Relaxed structures: I-4 Zr3Te(100) on Fm-3m LiF(100)

1 cell of Zr3Te(100) on 8 of LiF(100), with [001] along [011]; the film is strained by −0.7% and −1.3% in the plane and +1.2% along its normal. The learned potential PET-MAD placed the film on the substrate, for up to three pairs of terminations. DFT then relaxed up to 6 Å on each side of the interface, with the rest of the substrate held and the rest of the film rigid, and the same atoms of each slab alone.

The interface (72 F, 72 Li, 12 Te and 36 Zr atoms), relaxed in r2SCAN+rVV10:
192
Lattice="5.6093 0 0 0 11.2186 0 0 0 48" pbc="T T F"
F 1.407 1.402 6.844
F 4.212 1.402 6.844
F 1.407 4.207 6.844
F 4.212 4.207 6.844
F 1.407 7.011 6.844
F 4.212 7.011 6.844
F 1.407 9.816 6.844
F 4.212 9.816 6.844
Li 0.002 2.803 6.927
Li 2.806 2.803 6.927
Li 0.002 5.607 6.927
Li 2.806 5.607 6.927
Li 0.002 8.412 6.927
Li 2.806 8.412 6.927
Li 0.002 11.217 6.927
Li 2.806 11.217 6.927
F 0.003 0 8.871
F 2.807 0 8.871
Li 1.407 1.404 8.86
Li 4.211 1.404 8.86
F 0.003 2.804 8.871
F 2.807 2.804 8.871
Li 1.407 4.209 8.86
Li 4.211 4.209 8.86
F 0.003 5.609 8.871
F 2.807 5.609 8.871
Li 1.407 7.013 8.86
Li 4.211 7.013 8.86
F 0.003 8.413 8.871
F 2.807 8.413 8.871
Li 1.407 9.818 8.86
Li 4.211 9.818 8.86
Li 0 0 10.86
Li 2.805 0 10.86
F 1.402 1.402 10.86
F 4.207 1.402 10.86
Li 0 2.805 10.86
Li 2.805 2.805 10.86
F 1.402 4.207 10.86
F 4.207 4.207 10.86
Li 0 5.609 10.86
Li 2.805 5.609 10.86
F 1.402 7.012 10.86
F 4.207 7.012 10.86
Li 0 8.414 10.86
Li 2.805 8.414 10.86
F 1.402 9.816 10.86
F 4.207 9.816 10.86
F 0 0 12.843
F 2.805 0 12.843
Li 1.402 1.402 12.843
Li 4.207 1.402 12.843
F 0 2.805 12.843
F 2.805 2.805 12.843
Li 1.402 4.207 12.843
Li 4.207 4.207 12.843
F 0 5.609 12.843
F 2.805 5.609 12.843
Li 1.402 7.012 12.843
Li 4.207 7.012 12.843
F 0 8.414 12.843
F 2.805 8.414 12.843
Li 1.402 9.816 12.843
Li 4.207 9.816 12.843
Li 0 0 14.826
Li 2.805 0 14.826
F 1.402 1.402 14.826
F 4.207 1.402 14.826
Li 0 2.805 14.826
Li 2.805 2.805 14.826
F 1.402 4.207 14.826
F 4.207 4.207 14.826
Li 0 5.609 14.826
Li 2.805 5.609 14.826
F 1.402 7.012 14.826
F 4.207 7.012 14.826
Li 0 8.414 14.826
Li 2.805 8.414 14.826
F 1.402 9.816 14.826
F 4.207 9.816 14.826
F 0 0 16.809
F 2.805 0 16.809
Li 1.402 1.402 16.809
Li 4.207 1.402 16.809
F 0 2.805 16.809
F 2.805 2.805 16.809
Li 1.402 4.207 16.809
Li 4.207 4.207 16.809
F 0 5.609 16.809
F 2.805 5.609 16.809
Li 1.402 7.012 16.809
Li 4.207 7.012 16.809
F 0 8.414 16.809
F 2.805 8.414 16.809
Li 1.402 9.816 16.809
Li 4.207 9.816 16.809
F 1.403 1.405 18.806
F 4.201 1.404 18.788
Li 0.002 2.8 18.81
Li 2.799 2.805 18.808
F 1.405 4.196 18.824
F 4.205 4.202 18.823
Li 2.809 5.595 18.81
Li 5.608 5.601 18.806
F 1.409 7 18.787
F 4.204 7.001 18.802
Li 2.808 8.422 18.793
Li 5.608 8.418 18.802
F 1.4 9.816 18.795
F 4.207 9.81 18.794
Li 0.002 11.208 18.805
Li 2.798 11.204 18.797
Li 4.181 1.367 20.71
Li 1.426 7.033 20.713
F 2.819 0.001 20.78
F 5.579 0.005 20.793
Li 1.415 1.366 20.805
F 5.576 2.763 20.82
Li 4.204 4.178 20.847
F 0.026 5.624 20.788
Li 4.195 7.041 20.787
F 0.026 8.392 20.783
F 2.788 8.396 20.776
Li 1.402 9.81 20.821
Li 4.202 9.818 20.817
F 2.826 2.789 20.861
Li 1.405 4.18 20.853
F 2.789 5.599 20.859
F 1.395 1.34 22.687
Li 5.596 5.75 22.66
F 4.22 7.045 22.682
F 1.398 9.774 22.749
F 4.199 9.823 22.738
Li 0.002 2.607 22.779
F 1.293 4.228 22.834
F 4.319 4.175 22.863
Li 2.908 5.609 22.899
Li 2.866 8.468 22.853
Li 5.551 8.484 22.866
Li 0.046 11.131 22.875
Li 2.733 11.146 22.904
Li 2.697 2.742 23.016
F 1.444 7.062 23.166
F 4.169 1.279 23.291
Zr 0.037 4.328 25.112
Zr 1.372 6.973 25.511
Zr 4.205 1.04 25.709
Te 2.816 4.285 25.691
Te 5.333 9.388 26.177
Zr 1.214 2.015 26.523
Zr 4.252 6.522 26.82
Zr 2.553 9.449 27.184
Zr 4.402 3.198 27.912
Zr 1.277 5.218 28.026
Te 2.937 0.797 28.463
Zr 0.11 0.009 28.644
Zr 0.111 8.169 29.021
Te 2.926 7.383 29.299
Zr 1.234 2.867 29.885
Zr 4.426 5.047 30.144
Zr 2.704 9.98 30.514
Zr 4.297 1.619 30.992
Te 5.501 10.087 31.326
Zr 1.343 6.144 31.401
Zr 4.146 7.624 32.137
Te 2.698 3.679 32.204
Zr 1.489 0.931 32.546
Zr 5.507 3.796 33.019
Zr 1.641 8.799 33.451
Zr 4.04 10.861 33.704
Te 0.153 6.463 34.221
Zr 2.944 5.63 34.401
Zr 2.947 2.529 34.872
Te 0.154 1.701 35.064
Zr 4.032 8.511 35.585
Zr 1.646 10.585 35.833
Zr 5.497 4.363 36.219
Zr 1.477 7.236 36.725
Te 2.687 4.488 37.041
Zr 4.164 0.536 37.142
Zr 1.404 1.989 37.936
Te 5.512 9.291 37.916
Zr 4.268 6.544 38.353
Zr 2.71 9.391 38.779
Zr 4.388 3.196 39.131
Zr 1.334 5.311 39.454
Zr 0.255 0.047 39.949
Te 3.075 0.707 40.175
Zr 0.13 8.152 40.501
Zr 1.392 2.945 40.962
Te 2.92 7.564 41.102
Zr 4.366 5.056 41.172

The strained slab of I-4 Zr3Te(100) alone (12 Te and 36 Zr atoms), relaxed in r2SCAN+rVV10:
48
Lattice="5.6093 0 0 0 11.2186 0 0 0 30.24" pbc="T T F"
Zr 5.552 4.248 7.115
Te 2.737 4.199 7.348
Zr 1.321 6.915 7.552
Zr 4.25 0.8 7.817
Te 5.25 9.213 8.204
Zr 1.227 1.924 8.504
Zr 4.193 6.363 8.8
Zr 2.472 9.354 9.217
Zr 4.341 3.118 9.797
Zr 1.265 5.084 9.924
Te 2.892 0.72 10.477
Zr 0.059 11.133 10.594
Zr 0.075 8.037 11.015
Te 2.891 7.257 11.275
Zr 1.192 2.791 11.842
Zr 4.398 4.929 12.099
Zr 2.677 9.873 12.482
Zr 4.271 1.512 12.96
Te 5.474 9.98 13.293
Zr 1.317 6.037 13.368
Zr 4.12 7.517 14.105
Te 2.671 3.572 14.172
Zr 1.463 0.824 14.513
Zr 5.481 3.689 14.987
Zr 1.614 8.692 15.419
Zr 4.014 10.754 15.671
Te 0.126 6.356 16.189
Zr 2.917 5.523 16.368
Zr 2.92 2.422 16.84
Te 0.128 1.594 17.032
Zr 4.005 8.404 17.552
Zr 1.62 10.478 17.8
Zr 5.471 4.256 18.186
Zr 1.45 7.129 18.693
Te 2.66 4.381 19.009
Zr 4.137 0.429 19.11
Zr 1.377 1.882 19.904
Te 5.486 9.184 19.883
Zr 4.242 6.437 20.321
Zr 2.683 9.284 20.747
Zr 4.362 3.09 21.099
Zr 1.308 5.204 21.421
Zr 0.228 11.159 21.917
Te 3.049 0.6 22.143
Zr 0.104 8.045 22.468
Zr 1.365 2.838 22.929
Zr 4.339 4.949 23.14
Te 2.894 7.457 23.07

The interface (72 F, 72 Li, 12 Te and 36 Zr atoms), relaxed in r2SCAN+rVV10:
192
Lattice="5.6093 0 0 0 11.2186 0 0 0 48" pbc="T T F"
F 1.407 1.402 6.724
F 4.212 1.402 6.724
F 1.407 4.207 6.724
F 4.212 4.207 6.724
F 1.407 7.011 6.724
F 4.212 7.011 6.724
F 1.407 9.816 6.724
F 4.212 9.816 6.724
Li 0.002 2.803 6.806
Li 2.806 2.803 6.806
Li 0.002 5.607 6.806
Li 2.806 5.607 6.806
Li 0.002 8.412 6.806
Li 2.806 8.412 6.806
Li 0.002 11.217 6.806
Li 2.806 11.217 6.806
Li 1.407 1.404 8.74
Li 4.211 1.404 8.74
Li 1.407 4.209 8.74
Li 4.211 4.209 8.74
Li 1.407 7.013 8.74
Li 4.211 7.013 8.74
Li 1.407 9.818 8.74
Li 4.211 9.818 8.74
F 0.003 0 8.751
F 2.807 0 8.751
F 0.003 2.804 8.751
F 2.807 2.804 8.751
F 0.003 5.609 8.751
F 2.807 5.609 8.751
F 0.003 8.413 8.751
F 2.807 8.413 8.751
Li 0 0 10.739
Li 2.805 0 10.739
F 1.402 1.402 10.739
F 4.207 1.402 10.739
Li 0 2.805 10.739
Li 2.805 2.805 10.739
F 1.402 4.207 10.739
F 4.207 4.207 10.739
Li 0 5.609 10.739
Li 2.805 5.609 10.739
F 1.402 7.012 10.739
F 4.207 7.012 10.739
Li 0 8.414 10.739
Li 2.805 8.414 10.739
F 1.402 9.816 10.739
F 4.207 9.816 10.739
F 0 0 12.723
F 2.805 0 12.723
Li 1.402 1.402 12.723
Li 4.207 1.402 12.723
F 0 2.805 12.723
F 2.805 2.805 12.723
Li 1.402 4.207 12.723
Li 4.207 4.207 12.723
F 0 5.609 12.723
F 2.805 5.609 12.723
Li 1.402 7.012 12.723
Li 4.207 7.012 12.723
F 0 8.414 12.723
F 2.805 8.414 12.723
Li 1.402 9.816 12.723
Li 4.207 9.816 12.723
Li 0 0 14.706
Li 2.805 0 14.706
F 1.402 1.402 14.706
F 4.207 1.402 14.706
Li 0 2.805 14.706
Li 2.805 2.805 14.706
F 1.402 4.207 14.706
F 4.207 4.207 14.706
Li 0 5.609 14.706
Li 2.805 5.609 14.706
F 1.402 7.012 14.706
F 4.207 7.012 14.706
Li 0 8.414 14.706
Li 2.805 8.414 14.706
F 1.402 9.816 14.706
F 4.207 9.816 14.706
F 0 0 16.689
F 2.805 0 16.689
Li 1.402 1.402 16.689
Li 4.207 1.402 16.689
F 0 2.805 16.689
F 2.805 2.805 16.689
Li 1.402 4.207 16.689
Li 4.207 4.207 16.689
F 0 5.609 16.689
F 2.805 5.609 16.689
Li 1.402 7.012 16.689
Li 4.207 7.012 16.689
F 0 8.414 16.689
F 2.805 8.414 16.689
Li 1.402 9.816 16.689
Li 4.207 9.816 16.689
Li 2.806 0.017 18.681
Li 5.599 0.018 18.68
F 1.4 1.393 18.677
F 4.206 1.39 18.683
Li 2.809 2.801 18.692
Li 5.607 2.797 18.691
F 1.401 4.213 18.686
F 4.208 4.21 18.663
Li 2.805 5.593 18.68
Li 5.606 5.594 18.682
F 1.396 7.016 18.683
F 4.201 7.021 18.673
Li 2.8 8.416 18.664
Li 5.597 8.415 18.668
F 1.393 9.811 18.663
F 4.201 9.815 18.682
F 0 2.788 20.647
F 2.816 2.798 20.649
Li 4.195 7.005 20.596
Li 1.386 9.841 20.552
Li 1.417 1.403 20.715
Li 4.193 1.407 20.705
Li 1.408 4.177 20.666
Li 4.218 4.188 20.706
F 2.83 5.63 20.671
F 5.58 5.634 20.666
Li 1.392 6.989 20.662
F 2.779 8.43 20.677
F 5.589 8.428 20.689
Li 4.185 9.849 20.694
F 0.013 11.188 20.696
F 2.771 11.193 20.678
F 1.385 7.027 22.55
F 1.414 4.178 22.566
F 4.26 4.218 22.644
Li 5.572 8.391 22.626
Li 2.732 8.456 22.594
F 4.153 9.821 22.607
Li 5.556 0.051 22.709
F 1.405 1.367 22.655
F 4.207 1.415 22.657
Li 0.026 2.78 22.663
Li 2.773 5.538 22.66
Li 0.087 5.571 22.69
Li 2.849 0.07 22.822
Li 2.818 2.807 22.752
F 4.143 7.086 22.973
F 1.314 9.751 23.144
Zr 3.921 7.332 25.274
Zr 1.178 9.437 25.444
Te 2.511 4.888 25.601
Zr 5.334 4.307 26.099
Te 2.593 0.572 26.248
Zr 5.379 1.194 26.618
Zr 0.821 7.056 27.042
Zr 3.934 9.306 27.351
Zr 2.228 3.005 27.802
Zr 3.812 5.889 28.254
Zr 0.981 10.457 28.531
Te 5.022 3.145 28.659
Zr 3.705 0.658 29.373
Te 2.209 7.971 29.445
Zr 1.034 5.195 29.817
Zr 5.027 8.105 30.281
Zr 1.179 1.864 30.699
Zr 3.579 3.925 30.952
Te 5.301 10.746 31.469
Zr 2.483 9.913 31.649
Zr 2.486 6.812 32.12
Te 5.302 5.984 32.312
Zr 3.571 1.575 32.833
Zr 1.185 3.649 33.08
Zr 5.047 8.653 33.512
Zr 1.031 0.292 33.99
Te 2.235 8.761 34.324
Zr 3.687 4.818 34.398
Zr 0.88 6.298 35.135
Te 5.041 2.353 35.202
Zr 3.833 10.824 35.544
Zr 2.241 2.47 36.017
Zr 3.995 7.431 36.393
Zr 0.753 9.543 36.653
Te 2.486 5.099 37.192
Zr 5.279 4.314 37.467
Zr 5.22 1.224 37.936
Te 2.443 0.379 38.018
Zr 0.857 7.234 38.582
Zr 3.924 9.233 38.701
Zr 2.082 3.004 39.217
Zr 3.748 5.952 39.691
Zr 0.798 10.403 39.995
Te 4.851 3.147 40.297
Zr 3.771 0.32 40.658
Zr 0.903 5.511 41.02
Te 2.36 8.167 41.151
Zr 5.176 8.023 41.395

The strained slab of I-4 Zr3Te(100) alone (12 Te and 36 Zr atoms), relaxed in r2SCAN+rVV10:
48
Lattice="5.6093 0 0 0 11.2186 0 0 0 30.24" pbc="T T F"
Zr 3.745 7.537 7.085
Te 2.416 5.008 7.204
Zr 0.883 9.615 7.327
Zr 5.246 4.491 7.783
Te 2.451 0.71 8.047
Zr 5.237 1.36 8.363
Zr 0.717 7.204 8.789
Zr 3.768 9.424 9.136
Zr 2.091 3.194 9.517
Zr 3.655 6.069 9.934
Zr 0.83 10.622 10.305
Te 4.883 3.342 10.37
Zr 3.564 0.854 11.121
Te 2.066 8.132 11.208
Zr 0.896 5.365 11.555
Zr 4.88 8.275 12.036
Zr 1.047 2.039 12.442
Zr 3.447 4.101 12.695
Te 5.168 10.921 13.212
Zr 2.35 10.089 13.392
Zr 2.353 6.988 13.863
Te 5.17 6.16 14.055
Zr 3.438 1.751 14.576
Zr 1.053 3.825 14.824
Zr 4.915 8.829 15.255
Zr 0.899 0.468 15.733
Zr 3.554 4.994 16.142
Te 2.103 8.937 16.067
Te 4.909 2.529 16.945
Zr 0.748 6.474 16.878
Zr 3.7 10.999 17.287
Zr 2.109 2.646 17.76
Zr 3.863 7.606 18.136
Zr 0.621 9.719 18.396
Te 2.354 5.275 18.936
Zr 5.147 4.49 19.21
Zr 5.088 1.399 19.679
Te 2.311 0.554 19.761
Zr 0.725 7.41 20.326
Zr 3.792 9.409 20.445
Zr 1.95 3.179 20.96
Zr 3.616 6.127 21.434
Zr 0.666 10.578 21.738
Te 4.719 3.322 22.041
Zr 3.638 0.495 22.401
Zr 0.771 5.687 22.764
Te 2.228 8.343 22.895
Zr 5.043 8.199 23.139

The interface (72 F, 72 Li, 12 Te and 36 Zr atoms), relaxed in r2SCAN+rVV10:
192
Lattice="5.6093 0 0 0 11.2186 0 0 0 48" pbc="T T F"
F 1.407 1.402 6.562
F 4.212 1.402 6.562
Li 0.002 2.803 6.644
Li 2.806 2.803 6.644
F 1.407 4.207 6.562
F 4.212 4.207 6.562
Li 0.002 5.607 6.644
Li 2.806 5.607 6.644
F 1.407 7.011 6.562
F 4.212 7.011 6.562
Li 0.002 8.412 6.644
Li 2.806 8.412 6.644
F 1.407 9.816 6.562
F 4.212 9.816 6.562
Li 0.002 11.217 6.644
Li 2.806 11.217 6.644
F 0.003 0 8.589
F 2.807 0 8.589
Li 1.407 1.404 8.578
Li 4.211 1.404 8.578
F 0.003 2.804 8.589
F 2.807 2.804 8.589
Li 1.407 4.209 8.578
Li 4.211 4.209 8.578
F 0.003 5.609 8.589
F 2.807 5.609 8.589
Li 1.407 7.013 8.578
Li 4.211 7.013 8.578
F 0.003 8.413 8.589
F 2.807 8.413 8.589
Li 1.407 9.818 8.578
Li 4.211 9.818 8.578
Li 0 0 10.578
Li 2.805 0 10.578
F 1.402 1.402 10.578
F 4.207 1.402 10.578
Li 0 2.805 10.578
Li 2.805 2.805 10.578
F 1.402 4.207 10.578
F 4.207 4.207 10.578
Li 0 5.609 10.578
Li 2.805 5.609 10.578
F 1.402 7.012 10.578
F 4.207 7.012 10.578
Li 0 8.414 10.578
Li 2.805 8.414 10.578
F 1.402 9.816 10.578
F 4.207 9.816 10.578
F 0 0 12.561
F 2.805 0 12.561
Li 1.402 1.402 12.561
Li 4.207 1.402 12.561
F 0 2.805 12.561
F 2.805 2.805 12.561
Li 1.402 4.207 12.561
Li 4.207 4.207 12.561
F 0 5.609 12.561
F 2.805 5.609 12.561
Li 1.402 7.012 12.561
Li 4.207 7.012 12.561
F 0 8.414 12.561
F 2.805 8.414 12.561
Li 1.402 9.816 12.561
Li 4.207 9.816 12.561
Li 0 0 14.544
Li 2.805 0 14.544
F 1.402 1.402 14.544
F 4.207 1.402 14.544
Li 0 2.805 14.544
Li 2.805 2.805 14.544
F 1.402 4.207 14.544
F 4.207 4.207 14.544
Li 0 5.609 14.544
Li 2.805 5.609 14.544
F 1.402 7.012 14.544
F 4.207 7.012 14.544
Li 0 8.414 14.544
Li 2.805 8.414 14.544
F 1.402 9.816 14.544
F 4.207 9.816 14.544
F 0 0 16.527
F 2.805 0 16.527
Li 1.402 1.402 16.527
Li 4.207 1.402 16.527
F 0 2.805 16.527
F 2.805 2.805 16.527
Li 1.402 4.207 16.527
Li 4.207 4.207 16.527
F 0 5.609 16.527
F 2.805 5.609 16.527
Li 1.402 7.012 16.527
Li 4.207 7.012 16.527
F 0 8.414 16.527
F 2.805 8.414 16.527
Li 1.402 9.816 16.527
Li 4.207 9.816 16.527
Li 0.008 0.006 18.53
Li 2.79 0.007 18.533
F 1.404 1.411 18.545
F 4.195 1.408 18.514
Li 0.009 2.795 18.527
Li 2.783 2.797 18.509
F 1.4 4.176 18.522
F 4.194 4.182 18.51
Li 0.007 5.593 18.51
Li 2.787 5.59 18.512
F 1.399 7.002 18.504
F 4.204 7.003 18.49
Li 0.004 8.434 18.512
Li 2.799 8.434 18.508
F 1.4 9.846 18.516
F 4.206 9.842 18.516
Li 4.208 1.41 20.415
Li 4.208 4.176 20.448
Li 4.205 7.004 20.396
F 2.79 8.445 20.438
F 5.556 2.784 20.535
F 2.786 5.538 20.477
F 5.596 5.561 20.48
Li 1.4 7.013 20.473
F 0.014 8.439 20.45
Li 4.205 9.849 20.53
Li 1.403 9.856 20.541
F 5.582 0.043 20.57
F 2.819 0.053 20.577
Li 1.357 4.159 20.573
Li 1.371 1.416 20.66
F 2.847 2.784 20.676
F 4.174 6.967 22.196
Li 2.74 5.668 22.444
F 1.427 7.045 22.436
Li 0.003 8.421 22.403
Li 2.846 8.412 22.378
F 1.323 4.222 22.496
Li 0.026 5.679 22.497
F 1.408 9.791 22.522
F 4.207 9.81 22.468
F 1.364 1.381 22.616
Li 2.631 2.84 22.725
Li 0.019 11.135 22.702
Li 2.774 11.134 22.718
F 4.099 4.241 23.057
Li 0.089 2.796 23.16
F 4.179 1.185 23.542
Te 4.697 7.373 24.953
Zr 3.897 4.517 25.324
Zr 1.885 7.361 25.718
Zr 4.071 1.48 25.853
Zr 0.88 3.471 26.423
Te 2.345 10.289 26.385
Zr 5.153 9.424 26.973
Zr 5.291 6.289 27.604
Te 2.507 5.501 27.736
Zr 0.717 0.995 28.07
Zr 3.968 3.118 28.387
Zr 2.171 8.277 28.708
Zr 3.733 11.06 29.15
Te 4.952 8.297 29.635
Zr 0.831 4.299 29.739
Te 2.142 1.853 30.49
Zr 3.611 5.841 30.474
Zr 0.934 10.324 30.832
Zr 4.952 1.97 31.305
Zr 1.085 6.973 31.737
Zr 3.485 9.035 31.99
Te 5.207 4.637 32.507
Zr 2.388 3.804 32.687
Zr 2.391 0.703 33.158
Te 5.208 11.093 33.35
Zr 3.477 6.684 33.871
Zr 1.091 8.758 34.119
Zr 4.953 2.544 34.55
Zr 0.937 5.402 35.028
Te 2.141 2.652 35.362
Zr 3.593 9.927 35.437
Zr 0.786 0.189 36.173
Te 4.947 7.462 36.24
Zr 3.717 4.716 36.562
Zr 2.145 7.586 37.085
Zr 3.885 1.317 37.464
Zr 0.657 3.439 37.704
Te 2.366 10.214 38.255
Zr 5.145 9.469 38.431
Zr 5.151 6.313 39.015
Te 2.355 5.481 39.07
Zr 0.759 1.12 39.5
Zr 3.858 3.117 39.8
Zr 2.192 8.103 40.24
Zr 3.802 0.01 40.563
Zr 0.796 3.958 40.966
Te 4.979 8.409 41.27
Zr 3.759 5.646 41.585

The strained slab of I-4 Zr3Te(100) alone (12 Te and 36 Zr atoms), relaxed in r2SCAN+rVV10:
48
Lattice="5.6093 0 0 0 11.2186 0 0 0 30.24" pbc="T T F"
Te 4.858 7.343 6.611
Zr 3.758 4.545 7.388
Zr 2.075 7.347 7.603
Zr 3.857 1.452 8.212
Zr 0.747 3.47 8.42
Te 2.219 10.234 8.409
Zr 5.011 9.363 8.844
Zr 5.155 6.305 9.428
Te 2.376 5.526 9.742
Zr 0.65 0.992 10.095
Zr 3.866 3.183 10.446
Zr 2.109 8.265 10.67
Zr 3.654 11.037 11.153
Te 4.888 8.28 11.578
Zr 0.74 4.323 11.739
Te 2.072 1.854 12.482
Zr 3.533 5.85 12.463
Zr 0.864 10.325 12.824
Zr 4.882 1.971 13.297
Zr 1.016 6.974 13.729
Zr 3.415 9.036 13.982
Te 5.137 4.638 14.499
Zr 2.319 3.805 14.679
Zr 2.321 0.704 15.15
Te 5.138 11.095 15.342
Zr 3.407 6.686 15.863
Zr 1.021 8.76 16.11
Zr 4.883 2.545 16.542
Zr 0.867 5.403 17.02
Te 2.071 2.653 17.354
Zr 3.523 9.928 17.428
Zr 0.716 0.19 18.165
Te 4.877 7.463 18.232
Zr 3.647 4.718 18.554
Zr 2.075 7.587 19.077
Zr 3.815 1.318 19.456
Zr 0.588 3.44 19.696
Te 2.296 10.215 20.247
Zr 5.076 9.47 20.423
Zr 5.082 6.314 21.007
Te 2.285 5.482 21.062
Zr 0.689 1.121 21.492
Zr 3.789 3.118 21.791
Zr 2.122 8.104 22.231
Zr 3.732 0.011 22.555
Zr 0.726 3.959 22.958
Te 4.909 8.41 23.261
Zr 3.689 5.647 23.577
